LaSc2S4Cl (P4/mmm)

This crystal was modelled from LaSc2S4Br (P4/mmm; itself a randomly generated crystal) by replacing Br by Cl.

Method
The geometry is from PBEsol (420 eV cutoff) under symmetry constraints. Single-point runs followed with the hybrid HSE06. Values from the machine-learned potential PET-MAD-S 1.6 and r2SCAN follow a separate relaxation.

Computing times, on virtual CPUs of a shared Intel Xeon (Granite Rapids) server
Method | k-points | One run
PBEsol | 6×6×3 | 26 s on 1 CPU
r2SCAN | 6×6×3 | 49 s on 1 CPU
HSE06 | 3×3×2 | 90 s on 1 CPU
PET-MAD-S 1.6 | n/a | under 1 s on 1 CPU
One run is the wall time to compute the 8-atom cell from scratch, at fixed geometry with those k-points, plus any analysis of its bands, orbitals and charges, which differs between methods.

The formation energy's elemental references include the S8 molecule.

Properties
Property | PBEsol | HSE06 | PET-MAD-S 1.6 | r2SCAN
Band gap (eV) | 0.68 | 1.52 | n/a | 0.99
Formation energy (eV/atom) | −1.960 | n/a | −2.229 | −2.219
Volume per atom (Å³) | 27.76 | n/a | 28.91 | 28.67
Bulk modulus (GPa) | 59 | n/a | 56 | 59
Harmonic-mean electron mass (m_e) | 0.696 | n/a | n/a | 0.712
Harmonic-mean hole mass (m_e) | 0.61 | n/a | n/a | 0.63
Shear modulus (GPa) | 16 | n/a | 16 | 18
Debye temperature from elasticity (K) | 260 | n/a | 264 | 272

In PBEsol the gap is direct; the valence edge is mainly S p; the conduction edge is mainly Sc d.

Stability
At 0 K, PBEsol finds no imaginary vibration at the zone centre.

Structure
data_LaSc2S4Cl
_symmetry_space_group_name_H-M 'P4/mmm'
_symmetry_Int_Tables_number 123
_cell_length_a 4.771
_cell_length_b 4.771
_cell_length_c 9.757
_cell_angle_alpha 90
_cell_angle_beta 90
_cell_angle_gamma 90
loop_
_atom_site_label
_atom_site_fract_x
_atom_site_fract_y
_atom_site_fract_z
S1 0 0.5 0.3227
Sc1 0 0 0.2497
Cl1 0 0 0
La1 0.5 0.5 0.5

La has 8 S at 2.95 Å; Sc has 1 Cl at 2.44 and 4 S at 2.49 Å.